Relaxed structures from a DFT study of one Cu atom on free-standing monolayer h-BN with a 21.8° tilt boundary of pentagons and heptagons, with N-N bonds

They can include metastable forms and reference structures, such as a clean host or a free molecule. Learned potentials proposed many of the starting structures, and made any amorphous part.

A slab (B48CuN48, net moment 1 μB), relaxed in r2SCAN+rVV10:
97
Lattice="13.253 0 0 0 19.338 0 0 0 14" pbc="T T F"
N 2.927 19.325 5.74
N 9.55 19.326 5.753
N 5.16 0.702 5.935
N 11.787 0.703 5.905
B 3.79 1.094 5.884
B 10.411 1.097 5.866
B 3.792 18.216 5.872
B 10.413 18.221 5.895
N 5.162 18.611 5.927
N 11.787 18.613 5.932
B 1.54 19.302 6.022
B 8.156 19.327 6.02
N 3.3 2.386 6.11
N 9.922 2.386 6.098
N 3.298 16.927 6.099
N 9.923 16.935 6.138
N 0.962 17.952 6.146
N 0.961 1.345 6.204
N 7.588 1.351 6.169
B 6.178 1.672 6.165
B 12.786 1.676 6.166
B 1.874 16.794 6.247
B 6.179 17.644 6.17
B 12.803 17.64 6.159
N 7.588 17.967 6.184
B 1.885 2.525 6.282
B 8.496 2.512 6.258
N 12.309 3.053 6.346
B 8.497 16.808 6.285
N 5.685 3.048 6.36
B 4.275 3.397 6.393
B 10.894 3.398 6.379
B 4.273 15.92 6.391
B 10.898 15.924 6.41
N 5.685 16.268 6.366
N 12.31 16.268 6.365
N 8.028 3.846 6.546
N 1.402 3.853 6.54
N 1.402 15.465 6.539
B 6.617 4.122 6.608
B 13.241 4.127 6.6
B 6.616 15.196 6.622
B 13.243 15.193 6.609
N 8.028 15.474 6.57
N 3.792 4.711 6.716
N 10.416 4.712 6.708
N 3.792 14.606 6.718
N 10.417 14.61 6.737
B 2.357 4.918 6.786
B 8.981 4.913 6.784
B 2.356 14.401 6.787
B 8.982 14.408 6.81
N 6.148 5.462 6.901
N 12.774 5.465 6.892
N 6.148 13.855 6.913
N 12.774 13.854 6.907
B 4.743 5.774 6.964
B 11.367 5.775 6.957
B 4.742 13.543 6.97
B 11.368 13.545 6.976
N 1.876 6.222 7.139
N 8.502 6.219 7.141
N 1.876 13.096 7.147
B 0.455 6.519 7.186
B 7.082 6.517 7.19
B 0.455 12.8 7.195
B 7.082 12.802 7.204
N 8.503 13.1 7.161
N 4.279 7.111 7.267
N 10.905 7.111 7.262
N 4.278 12.206 7.273
N 10.905 12.207 7.278
B 2.851 7.243 7.433
B 9.477 7.242 7.43
B 2.851 12.075 7.439
B 9.477 12.076 7.446
N 6.598 7.868 7.488
N 13.224 7.868 7.486
B 5.188 8.253 7.456
B 11.814 8.253 7.453
B 5.188 11.064 7.461
B 11.815 11.065 7.46
N 6.598 11.45 7.498
N 13.224 11.449 7.493
N 4.639 9.658 7.593
N 11.265 9.658 7.591
B 0.968 8.829 7.815
B 7.594 8.828 7.815
B 3.198 9.658 7.823
B 9.825 9.658 7.821
B 0.968 10.488 7.818
B 7.594 10.488 7.82
N 2.366 8.482 7.877
N 8.993 8.482 7.873
N 2.366 10.834 7.881
N 8.993 10.834 7.882
Cu 1.061 1.073 8.26

A slab (B48CuN48, net moment 1 μB), relaxed in r2SCAN+rVV10:
97
Lattice="13.253 0 0 0 19.338 0 0 0 14" pbc="T T F"
N 2.919 0.01 5.736
N 9.541 0.008 5.748
N 5.154 0.725 5.917
N 11.779 0.724 5.919
B 3.783 1.12 5.858
B 10.405 1.115 5.877
B 3.782 18.242 5.889
B 10.402 18.24 5.873
N 5.152 18.634 5.936
N 11.779 18.633 5.908
B 1.532 0.035 6.017
B 8.148 0.01 6.015
N 0.954 1.386 6.129
B 12.795 1.698 6.139
N 3.29 2.411 6.074
N 9.915 2.404 6.108
N 3.292 16.952 6.127
N 9.914 16.952 6.119
N 7.58 1.371 6.167
B 6.171 1.694 6.151
B 1.866 2.545 6.223
B 6.17 17.666 6.175
B 12.778 17.662 6.176
N 0.952 17.993 6.21
N 7.58 17.987 6.177
B 8.489 2.531 6.258
N 5.677 3.071 6.338
N 12.302 3.072 6.335
B 1.876 16.814 6.298
B 8.488 16.827 6.276
B 4.265 3.42 6.361
B 10.889 3.416 6.377
B 4.267 15.943 6.414
B 10.886 15.942 6.403
N 5.677 16.291 6.379
N 12.301 16.287 6.366
N 1.394 3.875 6.507
N 8.02 3.866 6.537
B 6.608 4.144 6.59
B 13.235 4.147 6.576
B 6.609 15.218 6.631
B 13.233 15.214 6.623
N 1.394 15.488 6.563
N 8.02 15.495 6.57
N 3.784 4.735 6.684
N 10.409 4.731 6.7
N 3.784 14.63 6.742
N 10.408 14.629 6.735
B 2.348 4.939 6.754
B 8.973 4.933 6.774
B 2.349 14.423 6.811
B 8.972 14.428 6.81
N 6.14 5.485 6.881
N 12.766 5.486 6.874
B 4.734 5.796 6.939
B 11.36 5.795 6.943
N 6.14 13.878 6.925
N 12.765 13.876 6.916
B 4.735 13.566 6.987
B 11.359 13.565 6.98
N 1.868 6.244 7.115
N 8.494 6.24 7.128
B 0.447 6.54 7.165
B 7.073 6.538 7.174
N 4.27 7.133 7.247
B 0.447 12.821 7.206
B 7.073 12.822 7.21
N 1.868 13.118 7.163
N 8.494 13.121 7.165
N 10.896 7.132 7.25
N 4.27 12.228 7.284
N 10.896 12.228 7.28
B 2.843 7.263 7.412
B 9.469 7.262 7.418
B 5.18 8.273 7.443
B 11.806 8.273 7.442
B 9.469 12.097 7.448
N 6.59 7.888 7.476
N 13.216 7.889 7.471
B 5.18 11.085 7.464
B 11.806 11.084 7.46
N 6.59 11.47 7.501
N 13.216 11.469 7.498
B 2.843 12.095 7.451
N 4.631 9.678 7.588
N 11.257 9.678 7.586
B 0.959 8.847 7.804
B 7.586 8.847 7.807
B 3.19 9.677 7.818
B 9.816 9.677 7.815
B 0.959 10.506 7.819
B 7.586 10.507 7.819
N 2.358 8.501 7.863
N 8.985 8.501 7.864
N 2.358 10.852 7.885
N 8.985 10.853 7.882
Cu 1.053 18.281 8.264

A slab (B48CuN48, net moment 1 μB), relaxed in r2SCAN+rVV10:
97
Lattice="13.253 0 0 0 19.338 0 0 0 14" pbc="T T F"
Cu 2.409 0.011 4.908
N 2.925 0.002 6.897
N 9.553 0.002 6.969
N 5.162 0.716 7.14
B 3.798 1.118 7.075
B 10.416 1.108 7.105
B 3.798 18.223 7.066
B 10.416 18.233 7.097
N 5.162 18.625 7.135
B 1.511 0.001 7.196
B 8.16 0.001 7.229
N 11.789 0.715 7.157
N 11.789 18.625 7.151
N 3.298 2.392 7.345
N 9.924 2.395 7.344
N 3.298 16.947 7.328
N 9.924 16.944 7.327
N 0.963 1.361 7.402
N 7.589 1.361 7.393
B 6.182 1.684 7.383
B 12.804 1.683 7.391
B 6.182 17.655 7.373
B 12.804 17.656 7.38
N 0.963 17.978 7.393
N 7.589 17.978 7.384
B 1.871 2.521 7.497
B 8.499 2.522 7.492
B 1.871 16.818 7.48
B 8.499 16.817 7.476
N 5.686 3.056 7.591
N 12.312 3.057 7.594
B 4.274 3.403 7.629
B 10.899 3.404 7.625
B 4.274 15.936 7.609
B 10.899 15.935 7.605
N 5.686 16.282 7.573
N 12.312 16.281 7.576
N 1.403 3.851 7.79
N 8.029 3.854 7.782
B 6.618 4.131 7.841
B 13.243 4.13 7.844
B 6.618 15.207 7.821
B 13.243 15.208 7.824
N 1.403 15.487 7.769
N 8.029 15.484 7.762
N 3.792 14.623 7.938
N 10.418 14.62 7.93
N 3.792 4.715 7.96
N 10.418 4.718 7.953
B 2.356 4.918 8.029
B 8.983 4.92 8.022
B 2.356 14.419 8.007
B 8.983 14.417 8
N 6.148 5.47 8.136
N 12.775 5.47 8.136
N 6.148 13.868 8.115
N 12.775 13.868 8.115
B 4.743 5.781 8.199
B 11.37 5.782 8.195
B 4.743 13.557 8.179
B 11.37 13.556 8.175
N 1.877 6.226 8.379
N 8.503 6.228 8.375
B 0.456 6.525 8.421
B 7.083 6.526 8.419
B 0.456 12.813 8.402
B 7.083 12.813 8.401
N 1.877 13.112 8.358
N 8.503 13.11 8.355
N 4.279 7.119 8.496
N 10.906 7.12 8.493
N 4.279 12.22 8.48
N 10.906 12.219 8.477
B 2.852 12.088 8.644
B 9.478 12.088 8.642
B 2.852 7.251 8.66
B 9.478 7.252 8.658
N 6.598 7.878 8.711
N 13.225 7.878 8.711
B 5.189 8.263 8.675
B 11.815 8.263 8.674
B 5.189 11.077 8.666
B 11.815 11.076 8.665
N 6.598 11.462 8.699
N 13.225 11.462 8.699
N 4.64 9.67 8.803
N 11.266 9.67 8.803
B 0.968 8.841 9.029
B 7.595 8.841 9.029
B 3.199 9.671 9.03
B 9.825 9.671 9.03
B 0.968 10.5 9.023
B 7.595 10.5 9.023
N 2.367 8.495 9.092
N 8.993 8.495 9.092
N 2.367 10.847 9.083
N 8.993 10.847 9.083

A slab (B48CuN48, net moment 1 μB), relaxed in r2SCAN+rVV10:
97
Lattice="13.253 0 0 0 19.338 0 0 0 14" pbc="T T F"
Cu 11.958 18.113 4.957
N 2.932 0.002 6.92
N 9.553 0.002 6.876
B 10.408 18.22 6.916
N 11.81 18.626 6.948
B 3.796 1.11 7.036
N 5.168 0.717 7.091
N 11.79 0.716 7.11
B 10.414 1.099 7.08
B 3.795 18.235 7.069
N 5.167 18.627 7.113
B 1.54 0.005 7.179
N 9.93 16.94 7.223
B 8.161 19.336 7.171
N 0.969 1.364 7.325
B 6.185 1.681 7.342
B 12.815 1.683 7.339
N 3.304 2.4 7.263
N 3.303 16.951 7.32
B 12.825 17.641 7.291
B 6.185 17.658 7.333
N 7.596 17.976 7.32
N 7.594 1.354 7.369
N 9.928 2.376 7.371
B 1.879 2.526 7.419
B 8.504 16.816 7.403
N 0.969 17.983 7.362
B 8.501 2.51 7.491
N 5.691 3.057 7.538
B 10.903 15.935 7.533
N 5.691 16.285 7.542
N 12.318 16.283 7.523
B 1.88 16.822 7.464
N 12.317 3.048 7.575
B 4.279 3.407 7.556
B 10.904 3.39 7.63
B 4.279 15.94 7.588
N 1.408 3.856 7.72
N 1.408 15.49 7.745
N 8.036 15.487 7.712
N 8.034 3.846 7.769
B 6.622 4.128 7.802
B 13.25 4.127 7.803
B 6.624 15.211 7.782
B 13.251 15.209 7.788
N 3.798 4.721 7.885
N 10.424 4.707 7.946
N 3.798 14.626 7.913
N 10.425 14.626 7.881
B 2.362 4.923 7.958
B 8.987 4.912 8.008
B 2.362 14.423 7.982
B 8.988 14.42 7.95
N 6.154 5.47 8.087
N 12.78 5.466 8.098
B 4.748 5.783 8.136
B 4.749 13.56 8.147
B 11.375 13.561 8.132
N 6.155 13.871 8.078
N 12.781 13.872 8.08
B 11.375 5.776 8.169
N 1.883 6.229 8.315
N 8.509 6.224 8.344
N 1.882 13.115 8.329
N 8.51 13.114 8.308
B 0.462 6.525 8.368
B 7.087 6.524 8.377
N 4.285 7.122 8.434
N 4.285 12.222 8.444
N 10.912 12.222 8.431
B 0.461 12.816 8.368
B 7.089 12.815 8.357
N 10.911 7.117 8.457
B 9.483 7.249 8.62
B 2.857 7.253 8.598
B 5.194 8.264 8.622
B 11.821 8.263 8.628
B 5.195 11.078 8.622
B 11.821 11.078 8.62
B 2.857 12.09 8.609
B 9.484 12.09 8.593
N 6.604 7.878 8.663
N 13.23 7.878 8.658
N 6.604 11.463 8.651
N 13.23 11.464 8.659
N 4.646 9.671 8.755
N 11.272 9.671 8.754
N 2.373 8.495 9.035
N 8.999 8.497 9.043
B 0.974 8.841 8.975
B 7.6 8.842 8.979
B 3.205 9.671 8.981
B 9.831 9.672 8.979
B 0.974 10.501 8.978
B 7.601 10.501 8.971
N 2.372 10.846 9.041
N 8.999 10.848 9.03

A slab (B48CuN48, net moment 1 μB), relaxed in r2SCAN+rVV10:
97
Lattice="13.253 0 0 0 19.338 0 0 0 14" pbc="T T F"
Cu 0.858 17.792 5.073
N 2.935 19.335 6.789
N 9.551 19.335 6.802
B 3.796 1.107 6.899
B 10.414 1.106 6.895
B 3.796 18.228 6.932
B 1.536 0.018 7
N 5.166 0.712 6.966
N 11.788 0.713 6.956
B 10.409 18.232 6.962
N 5.165 18.622 6.987
N 11.782 18.627 7.009
B 8.156 0 7.058
N 3.301 2.4 7.098
N 9.924 2.4 7.094
N 0.964 1.369 7.156
N 7.591 1.365 7.185
B 6.183 1.686 7.175
B 12.806 1.689 7.151
B 1.876 2.531 7.24
N 3.305 16.939 7.167
N 9.923 16.946 7.211
B 12.789 17.645 7.19
B 6.182 17.655 7.228
N 0.964 17.969 7.157
N 7.59 17.978 7.239
B 8.5 2.527 7.253
N 5.687 3.064 7.349
N 12.313 3.066 7.327
B 1.885 16.794 7.281
B 8.497 16.819 7.35
B 4.275 3.412 7.371
B 10.9 3.413 7.36
N 5.688 16.28 7.434
N 12.309 16.276 7.429
N 1.404 3.865 7.515
N 8.03 3.863 7.526
B 4.279 15.93 7.456
B 10.896 15.934 7.478
B 6.619 4.139 7.587
B 13.245 4.141 7.571
N 1.405 15.477 7.598
N 8.03 15.485 7.639
N 3.793 4.728 7.689
N 10.42 4.728 7.682
B 6.619 15.207 7.688
B 13.244 15.202 7.666
B 2.358 4.93 7.757
B 8.984 4.929 7.759
B 2.359 14.411 7.847
N 3.794 14.617 7.781
N 10.418 14.62 7.806
N 6.15 5.479 7.879
N 12.776 5.48 7.867
B 4.744 5.789 7.942
B 11.371 5.79 7.933
B 8.982 14.419 7.877
B 4.745 13.553 8.029
B 11.37 13.555 8.036
N 6.15 13.866 7.977
N 12.776 13.865 7.967
N 1.878 6.235 8.119
N 8.505 6.234 8.121
B 0.457 6.532 8.167
B 7.084 6.531 8.173
B 0.457 12.809 8.248
N 1.879 13.107 8.206
N 8.504 13.11 8.225
N 4.28 7.124 8.257
N 10.907 7.124 8.251
N 4.28 12.215 8.324
N 10.906 12.217 8.331
B 7.083 12.811 8.262
B 2.852 7.253 8.423
B 9.479 7.253 8.421
N 6.6 7.878 8.488
N 13.226 7.878 8.484
B 5.19 8.262 8.46
B 11.816 8.263 8.456
B 5.19 11.072 8.501
B 11.816 11.072 8.499
N 6.6 11.457 8.546
N 13.226 11.457 8.537
B 2.853 12.082 8.49
B 9.479 12.084 8.5
N 4.64 9.665 8.617
N 11.267 9.666 8.615
B 0.969 8.833 8.827
B 7.597 8.833 8.829
B 3.2 9.663 8.846
B 9.827 9.663 8.846
N 2.368 8.486 8.884
N 8.995 8.486 8.883
B 0.97 10.492 8.853
B 7.596 10.492 8.859
N 2.368 10.838 8.922
N 8.995 10.838 8.927

A slab (B48CuN48, net moment 1 μB), relaxed in r2SCAN+rVV10:
97
Lattice="13.253 0 0 0 19.338 0 0 0 14" pbc="T T F"
Cu 0.849 1.509 5.071
N 2.927 19.32 6.808
N 9.542 19.321 6.818
B 3.788 1.091 6.933
B 3.789 18.212 6.937
B 10.406 18.213 6.932
N 5.157 0.698 6.996
N 11.774 0.694 7.013
B 10.401 1.089 6.959
N 5.158 18.608 6.997
N 11.779 18.607 6.984
B 1.528 19.302 7.019
B 8.149 19.321 7.077
N 7.582 1.345 7.238
N 0.955 1.352 7.156
B 6.174 1.668 7.225
B 12.781 1.678 7.183
N 3.297 2.384 7.15
N 9.915 2.378 7.19
N 3.293 16.923 7.155
N 9.916 16.923 7.152
B 6.175 17.637 7.22
B 12.798 17.634 7.194
N 0.956 17.953 7.195
N 7.583 17.958 7.226
B 1.877 2.53 7.266
B 8.489 2.505 7.333
B 1.868 16.793 7.295
B 8.492 16.797 7.31
N 5.68 3.045 7.415
N 12.301 3.049 7.407
B 4.271 3.395 7.434
B 4.267 15.914 7.436
B 10.892 15.913 7.425
N 5.679 16.261 7.411
N 12.305 16.259 7.388
B 10.888 3.392 7.452
N 1.396 3.849 7.573
N 8.021 3.84 7.614
B 13.235 4.124 7.64
B 13.237 15.185 7.637
N 1.396 15.461 7.581
N 8.022 15.464 7.595
B 6.611 4.119 7.665
B 6.611 15.187 7.655
N 3.786 4.71 7.754
N 10.41 4.706 7.776
B 2.351 4.915 7.82
B 8.974 4.908 7.849
B 2.35 14.396 7.827
B 8.976 14.397 7.831
N 3.785 14.599 7.76
N 10.412 14.599 7.754
N 12.768 5.461 7.941
N 6.142 13.848 7.948
N 12.768 13.846 7.935
N 6.141 5.46 7.954
B 4.737 5.772 8.007
B 11.362 5.771 8.012
B 4.736 13.537 8.009
B 11.363 13.536 8
N 1.87 6.218 8.183
N 8.496 6.215 8.202
B 0.449 6.515 8.229
B 7.075 6.513 8.245
B 0.449 12.793 8.229
B 7.076 12.794 8.237
N 1.87 13.091 8.186
N 8.497 13.091 8.189
N 4.272 7.108 8.312
N 10.898 7.107 8.317
N 4.272 12.2 8.315
N 10.899 12.2 8.309
B 2.845 7.239 8.477
B 9.471 7.237 8.487
N 6.591 7.864 8.542
N 13.218 7.864 8.532
B 5.182 8.249 8.503
B 11.808 8.249 8.5
B 5.182 11.059 8.503
B 11.808 11.059 8.498
N 6.592 11.444 8.538
N 13.218 11.444 8.532
B 2.844 12.07 8.48
B 9.471 12.07 8.478
N 4.632 9.654 8.64
N 11.259 9.654 8.636
N 2.36 8.478 8.924
N 8.987 8.478 8.929
B 0.961 8.825 8.861
B 7.588 8.825 8.868
B 3.192 9.654 8.868
B 9.819 9.654 8.868
B 0.961 10.484 8.862
B 7.589 10.484 8.865
N 2.36 10.83 8.925
N 8.987 10.83 8.925

A slab (B48CuN48, net moment 1 μB), relaxed in r2SCAN+rVV10:
97
Lattice="13.253 0 0 0 19.338 0 0 0 14" pbc="T T F"
N 11.829 18.537 5.802
N 12.318 16.115 5.945
B 12.767 17.499 5.874
N 9.923 16.949 6.012
B 10.878 15.864 6.063
N 2.899 0.031 6.201
B 3.778 18.26 6.208
B 10.479 18.263 6.169
B 13.248 15.086 6.304
B 1.872 16.77 6.303
B 8.515 16.811 6.291
N 3.293 16.948 6.258
N 0.92 17.921 6.285
N 5.154 18.644 6.312
B 1.488 0.027 6.393
N 5.159 0.729 6.426
B 3.78 1.121 6.41
N 10.407 14.546 6.409
N 1.402 15.415 6.381
B 4.283 15.925 6.431
N 5.693 16.282 6.43
B 6.199 17.673 6.388
N 7.619 17.981 6.429
N 8.033 15.456 6.45
N 12.776 13.769 6.64
B 8.978 14.37 6.599
N 3.797 14.59 6.647
B 6.624 15.191 6.573
B 6.199 1.659 6.74
N 3.281 2.395 6.681
B 11.361 13.492 6.718
B 2.363 14.366 6.661
B 8.242 19.311 6.693
N 0.91 1.365 6.754
B 1.848 2.527 6.812
N 6.151 13.847 6.842
N 9.676 19.268 6.815
N 7.613 1.318 6.865
N 5.69 3.04 6.934
B 4.273 3.398 6.941
B 4.748 13.534 6.916
N 1.878 13.067 7.025
N 8.502 13.08 7.017
B 8.515 2.472 7.085
N 12.303 3.105 7.101
N 1.396 3.874 7.069
B 13.241 4.178 7.146
B 0.456 12.763 7.065
B 7.084 12.799 7.139
B 12.776 1.736 7.191
B 10.886 3.386 7.24
N 8.033 3.837 7.173
B 6.621 4.122 7.16
N 3.793 4.726 7.217
N 10.9 12.194 7.162
B 10.487 1.004 7.32
N 9.933 2.313 7.256
N 10.407 4.732 7.314
B 2.357 4.941 7.265
N 12.771 5.526 7.336
N 4.281 12.212 7.269
B 8.973 4.926 7.359
N 6.149 5.48 7.379
B 4.745 5.797 7.416
B 11.362 5.814 7.42
B 2.853 12.086 7.428
B 9.477 12.083 7.374
B 5.19 11.091 7.546
B 11.811 11.083 7.484
N 6.599 11.475 7.537
N 13.223 11.46 7.503
N 1.878 6.265 7.559
N 8.496 6.257 7.603
B 0.458 6.577 7.577
B 7.078 6.552 7.621
N 4.279 7.149 7.648
N 10.898 7.164 7.635
Cu 12.723 18.61 7.625
B 11.813 8.308 7.739
N 11.839 0.832 7.789
B 2.853 7.294 7.811
B 9.473 7.296 7.819
N 6.596 7.919 7.837
N 13.225 7.935 7.81
B 5.188 8.298 7.766
N 4.637 9.707 7.801
N 11.259 9.71 7.765
B 7.596 10.551 7.947
B 3.198 9.723 8.041
B 9.822 9.726 8.012
B 0.967 10.549 7.955
N 2.365 10.9 7.993
N 8.995 10.903 7.962
B 0.969 8.902 8.1
B 7.593 8.9 8.099
N 2.368 8.555 8.198
N 8.992 8.561 8.191

A slab (B48CuN48, net moment 1 μB), relaxed in r2SCAN+rVV10:
97
Lattice="13.253 0 0 0 19.338 0 0 0 14" pbc="T T F"
N 11.624 17.911 5.219
Cu 13.103 19.07 5.279
N 0.772 17.445 5.636
N 11.927 1.104 5.741
B 12.639 17.038 5.753
B 10.383 18.07 5.899
B 1.562 0.461 6.015
B 10.538 1.143 6.111
N 9.659 19.314 6.089
N 2.9 0.094 6.15
B 1.793 16.607 6.216
N 1.02 1.737 6.31
B 12.825 2.039 6.282
N 3.237 16.906 6.342
B 3.719 18.24 6.266
B 3.812 1.169 6.472
N 12.205 15.9 6.469
N 9.872 16.862 6.496
N 5.105 18.625 6.483
B 8.262 19.331 6.516
N 5.16 0.719 6.596
N 10.002 2.384 6.662
N 3.36 2.48 6.722
B 1.955 2.76 6.727
N 1.364 15.306 6.746
B 6.16 17.668 6.703
N 7.594 17.991 6.703
N 7.661 1.345 6.772
B 6.232 1.661 6.838
N 12.351 3.269 6.843
B 10.802 15.778 6.766
B 4.223 15.928 6.795
B 8.474 16.803 6.825
B 8.579 2.506 6.909
B 13.21 14.987 6.907
N 5.647 16.288 6.89
B 10.921 3.466 6.973
N 5.745 3.045 7.114
B 4.342 3.44 7.127
N 1.458 4.019 7.157
B 0.035 4.279 7.234
B 2.331 14.339 7.211
N 3.764 14.599 7.169
N 8.094 3.833 7.3
B 6.576 15.226 7.252
N 7.992 15.501 7.25
B 6.68 4.115 7.388
N 10.356 14.572 7.386
N 3.846 4.746 7.511
N 10.446 4.743 7.451
N 12.747 13.765 7.502
B 8.928 14.42 7.538
B 9.017 4.924 7.565
B 2.414 5.011 7.56
B 4.716 13.564 7.555
N 6.119 13.885 7.58
N 6.197 5.459 7.715
N 12.807 5.554 7.684
N 1.864 13.08 7.75
B 11.332 13.521 7.665
B 4.794 5.795 7.792
B 11.39 5.814 7.75
N 4.267 12.228 7.917
B 0.447 12.765 7.871
N 8.534 6.226 7.963
N 1.917 6.276 8.015
B 7.115 6.526 8.001
B 7.047 12.839 7.957
N 8.465 13.133 7.967
B 0.489 6.579 8.051
N 4.314 7.131 8.118
N 10.922 7.137 8.111
B 2.845 12.091 8.114
N 10.879 12.22 8.093
B 5.179 11.098 8.187
B 2.891 7.284 8.323
B 9.492 7.262 8.263
N 6.619 7.883 8.278
B 5.213 8.28 8.262
B 11.827 8.283 8.328
B 11.804 11.084 8.294
N 6.581 11.484 8.263
N 13.221 11.452 8.301
B 9.448 12.109 8.267
N 13.246 7.91 8.397
N 4.65 9.69 8.372
N 11.26 9.684 8.453
B 7.598 8.853 8.61
B 3.218 9.702 8.646
B 7.575 10.519 8.611
N 8.994 8.505 8.697
B 0.996 8.865 8.729
B 9.815 9.687 8.657
B 0.982 10.521 8.665
N 2.381 10.88 8.663
N 8.971 10.863 8.705
N 2.401 8.52 8.781

A slab (B48CuN48, net moment 1 μB), relaxed in r2SCAN+rVV10:
97
Lattice="13.253 0 0 0 19.338 0 0 0 14" pbc="T T F"
Cu 12.311 0.011 4.943
N 11.782 1.309 6.073
N 11.782 18.039 6.06
N 9.628 0.003 6.553
B 10.44 1.213 6.589
B 10.44 18.13 6.576
N 2.905 0.002 6.809
B 1.474 0.001 6.924
B 12.772 1.889 6.916
B 12.771 17.453 6.898
B 8.245 0.001 7.028
N 5.158 0.715 7.028
B 3.778 1.106 6.967
N 0.91 1.402 7.044
N 0.91 17.938 7.031
B 3.778 18.234 6.956
N 5.158 18.625 7.021
N 3.288 2.395 7.216
N 3.288 16.943 7.193
N 7.623 1.335 7.28
B 6.199 1.657 7.293
N 9.937 2.355 7.292
B 1.853 2.528 7.324
B 1.853 16.81 7.302
N 9.937 16.982 7.269
B 6.199 17.681 7.278
N 7.623 18.003 7.268
B 8.52 2.484 7.48
N 5.694 3.03 7.538
B 4.276 15.952 7.528
N 5.694 16.306 7.514
B 8.519 16.853 7.459
N 12.309 3.1 7.584
B 4.276 3.384 7.554
B 10.89 3.384 7.641
B 10.889 15.952 7.614
N 12.309 16.236 7.557
N 1.402 3.849 7.722
N 1.402 15.487 7.694
N 8.039 3.805 7.843
B 6.625 4.093 7.847
B 6.625 15.243 7.821
B 13.249 15.201 7.85
N 8.039 15.53 7.816
B 13.249 4.135 7.879
N 3.797 4.697 7.91
N 3.797 14.638 7.881
B 2.361 4.904 7.994
B 2.361 14.432 7.965
N 10.414 14.66 8.031
N 10.414 4.676 8.06
B 8.98 4.878 8.108
N 6.154 5.44 8.135
B 4.749 13.576 8.143
N 6.154 13.896 8.108
B 8.98 14.457 8.08
N 12.778 5.454 8.236
B 4.749 5.759 8.169
N 12.778 13.882 8.208
B 11.368 5.748 8.297
B 11.368 13.588 8.27
N 1.884 6.208 8.382
N 8.502 6.196 8.432
B 7.082 6.5 8.429
N 4.285 12.232 8.434
B 0.462 12.823 8.443
B 7.082 12.836 8.406
N 1.883 13.128 8.355
N 8.502 13.14 8.407
B 0.462 6.514 8.468
N 4.285 7.105 8.455
N 10.907 12.24 8.544
N 10.907 7.097 8.564
B 2.859 7.24 8.632
B 5.192 8.254 8.627
B 5.192 11.084 8.616
B 2.859 12.098 8.61
B 9.475 7.232 8.692
N 6.599 7.864 8.676
N 13.229 7.871 8.74
B 11.816 8.252 8.715
N 4.648 9.67 8.742
B 11.816 11.087 8.703
N 6.599 11.474 8.661
N 13.229 11.468 8.724
B 9.475 12.106 8.672
N 11.268 9.67 8.82
N 2.379 8.494 9.045
B 0.98 8.841 9.012
B 7.59 8.839 8.974
B 3.209 9.67 8.972
B 9.821 9.67 9.009
B 0.98 10.5 9.004
B 7.59 10.501 8.967
N 2.379 10.847 9.033
N 8.986 10.845 9.045
N 8.986 8.495 9.057

A slab (B48CuN48, net moment 1 μB), relaxed in r2SCAN+rVV10:
97
Lattice="13.253 0 0 0 19.338 0 0 0 14" pbc="T T F"
N 2.929 0.011 5.739
N 9.556 0.007 5.78
B 10.416 18.228 5.807
N 5.165 0.724 5.922
B 3.792 1.118 5.876
B 3.792 18.242 5.86
N 5.164 18.633 5.913
N 11.793 18.615 5.883
B 1.536 0.006 6.003
B 8.155 0 6.017
B 10.402 1.095 6.038
N 9.926 16.929 5.955
N 11.786 0.689 6.124
N 3.303 2.406 6.118
B 8.501 16.807 6.142
N 3.3 16.95 6.072
B 12.814 17.642 6.112
B 6.181 17.656 6.106
N 0.965 17.98 6.144
N 7.592 17.973 6.099
N 0.973 1.37 6.165
N 7.589 1.358 6.218
B 6.18 1.686 6.189
B 10.902 15.919 6.248
N 12.316 16.266 6.242
B 1.876 16.819 6.217
B 12.824 1.687 6.275
N 9.924 2.383 6.266
B 1.879 2.533 6.275
B 4.275 15.934 6.325
N 5.687 16.279 6.282
B 8.494 2.515 6.362
N 5.688 3.061 6.399
N 12.315 3.06 6.443
B 4.277 3.41 6.421
N 8.032 15.473 6.421
B 10.901 3.4 6.508
B 6.62 15.201 6.505
B 13.248 15.195 6.504
N 1.405 15.48 6.471
N 1.407 3.859 6.588
N 8.029 3.852 6.631
N 3.795 14.617 6.637
N 10.421 14.606 6.576
B 6.617 4.132 6.667
B 13.25 4.136 6.669
B 2.359 14.414 6.708
B 8.985 14.406 6.657
N 3.795 4.722 6.758
N 10.42 4.717 6.805
B 2.36 4.925 6.831
B 11.372 13.547 6.847
N 6.151 13.862 6.802
N 12.778 13.856 6.792
B 8.983 4.918 6.872
B 4.746 13.553 6.879
N 6.15 5.473 6.953
N 12.778 5.475 6.957
B 4.745 5.786 7.004
B 11.373 5.785 7.027
N 8.507 13.104 7.029
B 0.459 12.808 7.104
B 7.085 12.809 7.093
N 1.879 13.107 7.06
N 1.881 6.232 7.186
N 8.505 6.229 7.208
B 0.46 6.532 7.23
B 7.084 6.529 7.238
N 4.282 12.219 7.196
N 10.909 12.215 7.173
N 4.282 7.126 7.294
N 10.908 7.125 7.308
B 9.481 12.088 7.34
B 5.191 11.08 7.4
B 11.818 11.079 7.394
N 6.602 11.464 7.417
N 13.228 11.463 7.425
B 2.854 12.09 7.365
B 2.855 7.259 7.461
B 9.48 7.257 7.476
N 6.601 7.885 7.51
N 13.228 7.886 7.506
B 5.192 8.27 7.462
B 11.819 8.271 7.465
N 4.642 9.678 7.566
N 11.268 9.678 7.564
B 0.972 8.853 7.814
B 7.597 8.853 7.814
B 3.202 9.682 7.798
B 9.828 9.683 7.793
B 0.971 10.511 7.775
B 7.598 10.512 7.765
N 2.37 10.858 7.827
N 8.996 10.859 7.813
N 2.37 8.507 7.883
N 8.996 8.508 7.887
Cu 11.863 0.766 8.261
